Relaxed surfaces of TiSnO4 (P-421m)

Miller indices refer to the conventional cell with roughly a = 4.7 Å, c = 6.2 Å. A slab's termination, or an adsorbate's site, needn't be the most stable one. Unless it was free, the lattice is the bulk crystal's, which may come from another functional.

A (102) slab (32 O, 8 Sn and 8 Ti atoms), relaxed in r2SCAN:
48
Lattice="4.6716 0 0 0 11.2071 0 0 0 24.1392" pbc="T T F"
O 1.433 0.518 7.318
O 1.061 8.857 7.398
O 0.862 3.409 7.531
O 1.332 6.14 7.54
Ti 2.108 7.606 8.233
Sn 0.199 10.446 8.223
Sn 2.138 2.059 8.32
Ti 0.214 4.878 8.327
O 3.692 6.529 8.873
O 3.3 9.353 8.881
O 3.802 0.978 8.983
O 3.204 3.753 9.004
O 0.909 4.973 10.017
O 1.432 7.825 9.969
O 0.929 10.706 10.093
O 1.391 2.252 10.183
Ti 2.455 3.805 10.75
Sn 4.566 6.664 10.725
Sn 2.429 9.502 10.744
Ti 4.595 1.064 10.793
O 3.777 2.653 11.529
O 3.185 5.413 11.554
O 3.785 8.311 11.614
O 3.253 11.172 11.601
O 0.917 1.028 12.538
O 1.45 3.889 12.525
O 0.849 6.787 12.585
O 1.441 9.547 12.61
Ti 2.259 11.136 13.346
Sn 0.093 2.698 13.395
Sn 2.23 5.536 13.414
Ti 0.12 8.395 13.39
O 3.265 1.494 14.047
O 3.727 9.948 13.956
O 3.245 7.227 14.123
O 3.768 4.375 14.17
O 0.868 8.447 15.136
O 1.466 0.015 15.156
O 0.964 2.847 15.258
O 1.357 5.672 15.266
Ti 2.55 7.322 15.812
Sn 4.473 10.142 15.82
Sn 2.535 1.755 15.916
Ti 4.444 4.595 15.906
O 3.668 6.061 16.599
O 3.198 8.791 16.608
O 3.396 3.344 16.741
O 3.769 0.475 16.821

A (203) slab (56 O, 14 Sn and 14 Ti atoms), relaxed in r2SCAN:
84
Lattice="4.6716 0 0 0 18.6982 0 0 0 26.1777" pbc="T T F"
O 1.095 0.337 7.341
O 1.349 16.029 7.613
O 4.166 3.214 8.083
O 1.026 13.21 8.101
Ti 0.07 1.527 8.286
Sn 2.115 17.653 8.395
O 1.316 10.554 8.599
Sn 0.156 14.877 8.719
O 0.797 7.858 8.929
O 3.278 0.621 8.958
O 1.535 4.976 9.135
Ti 2.084 12.094 9.101
O 3.756 16.679 9.23
Ti 0.181 9.423 9.543
O 3.257 13.905 9.529
O 1.012 2.065 9.775
Sn 0.019 3.95 9.922
Sn 2.12 6.671 9.874
O 3.671 11.129 9.863
O 1.343 18.141 10.197
O 3.162 8.42 10.344
O 0.907 15.412 10.53
Ti 2.376 1.044 10.698
O 3.787 5.685 10.666
O 1.402 12.544 10.793
O 3.276 2.781 10.993
Ti 4.573 17.031 11.024
O 0.873 9.724 11.206
Sn 2.389 14.302 11.363
O 3.767 0.005 11.565
O 1.373 7.047 11.72
Sn 4.54 11.491 11.686
O 0.857 4.284 11.889
O 3.231 16.079 11.971
Ti 2.447 8.66 12.096
O 1.518 1.382 12.378
Ti 4.633 5.903 12.447
O 3.765 13.245 12.354
O 3.156 10.371 12.666
Sn 2.372 3.224 12.793
O 0.902 17.269 12.759
O 3.752 7.62 12.984
O 1.416 14.615 13.194
Sn 0.036 0.313 13.384
O 3.238 4.966 13.419
O 0.82 11.864 13.511
Ti 2.298 16.332 13.73
O 3.853 2.155 13.8
O 1.429 8.99 13.824
Ti 0.111 13.575 14.081
O 0.895 6.156 14.206
O 3.192 17.951 14.289
Sn 2.205 10.744 14.491
O 3.709 15.188 14.458
O 1.431 3.532 14.613
Sn 0.053 7.933 14.815
O 3.209 12.511 14.972
O 0.94 0.756 15.185
Ti 2.237 5.204 15.154
O 3.738 9.691 15.385
Ti 0.04 2.493 15.48
O 1.451 16.55 15.511
O 3.243 6.823 15.647
O 0.826 13.815 15.834
O 3.678 4.094 15.981
O 1.336 11.106 16.315
Sn 4.456 15.564 16.304
Sn 2.354 18.285 16.256
O 3.347 1.472 16.402
O 0.921 8.33 16.649
Ti 2.516 12.812 16.635
O 1.42 5.555 16.948
O 3.871 17.259 17.043
Ti 4.42 10.141 17.077
O 0.942 2.915 17.219
O 3.133 14.377 17.248
Sn 2.492 7.358 17.459
O 3.652 11.681 17.579
Sn 4.451 4.582 17.783
Ti 2.406 2.01 17.892
O 1.83 0.323 18.094
O 3.362 9.024 18.077
O 3.685 6.206 18.564
O 3.431 3.2 18.837

A (201) slab (40 O, 10 Sn and 10 Ti atoms), relaxed in r2SCAN:
60
Lattice="4.6716 0 0 0 13.2299 0 0 0 25.6743" pbc="T T F"
O 2.864 3.777 7.293
O 1.266 0.433 7.616
O 4.141 11.498 7.716
Sn 2.175 2.075 7.968
O 1.092 8.63 8.258
O 3.161 6.501 8.393
Ti 0.095 10.068 8.631
Ti 2.54 4.887 8.774
O 3.711 1.493 9.074
Sn 0.024 12.921 9.051
O 1.176 3.308 9.165
Sn 2.247 7.767 9.677
O 3.328 9.556 9.67
O 1.091 11.223 9.689
O 1.305 5.975 10.009
O 3.659 4.277 10.1
Ti 0.059 2.59 10.524
O 0.964 0.886 10.57
O 3.335 12.333 10.564
Ti 2.39 10.64 11.025
O 3.699 7.313 11.181
O 1.339 8.967 11.176
Sn 4.653 5.485 11.45
O 3.295 2.169 11.777
O 0.92 3.66 11.819
Sn 2.41 0.337 11.936
O 3.748 10.12 12.303
O 1.511 11.752 12.339
Ti 4.652 8.396 12.469
O 3.233 4.904 12.825
O 0.898 6.693 12.849
Ti 2.316 3.201 13.205
O 3.847 13.075 13.336
O 1.412 1.477 13.371
Sn 0.075 11.26 13.738
O 3.256 7.937 13.856
O 0.959 9.428 13.897
Sn 2.317 6.112 14.224
O 3.674 2.63 14.498
O 1.363 4.284 14.493
Ti 0.054 0.956 14.65
O 3.3 10.711 15.105
O 0.999 12.494 15.11
Ti 2.395 9.007 15.15
O 1.324 7.32 15.574
O 3.64 5.622 15.665
O 3.427 0.374 15.986
O 0.992 2.041 16.004
Sn 4.582 3.83 15.998
O 3.512 8.289 16.509
O 1.375 10.104 16.6
Sn 2.36 11.906 16.623
Ti 0.204 6.71 16.901
Ti 2.431 1.529 17.043
O 0.825 5.096 17.281
O 3.428 2.967 17.417
Sn 4.511 9.522 17.706
O 1.805 0.099 17.958
O 3.602 11.164 18.059
O 0.528 7.82 18.381

A (101) slab (24 O, 6 Sn and 6 Ti atoms), relaxed in r2SCAN:
36
Lattice="4.6716 0 0 0 7.7541 0 0 0 25.3147" pbc="T T F"
O 1.04 1.419 7.264
O 4.107 4.38 7.469
Ti 0.028 2.767 7.973
O 1.46 6.261 8.153
Sn 2.088 0.287 8.553
O 3.229 2.015 8.807
Sn 4.642 5.406 9.158
O 0.964 3.542 9.353
O 3.738 7.239 9.548
O 1.32 1.048 10.269
O 3.231 4.488 10.435
Ti 2.362 2.715 10.465
O 0.828 6.138 11.017
Ti 4.603 0.059 11.264
O 3.727 1.848 11.481
O 1.479 3.378 12.035
Sn 2.325 5.265 12.123
O 3.207 7.1 12.385
O 0.872 0.682 12.929
Sn 4.661 2.517 13.192
O 3.814 4.404 13.28
O 1.391 5.934 13.834
Ti 2.267 7.724 14.051
O 3.164 1.645 14.298
O 0.896 3.294 14.88
Ti 0.027 5.067 14.85
O 3.655 6.734 15.046
O 1.402 0.543 15.767
O 3.3 4.24 15.962
Sn 2.306 2.376 16.157
O 0.893 5.768 16.508
Sn 4.424 7.496 16.761
O 3.796 1.521 17.162
Ti 2.363 5.016 17.341
O 1.772 3.402 17.845
O 3.376 6.364 18.05
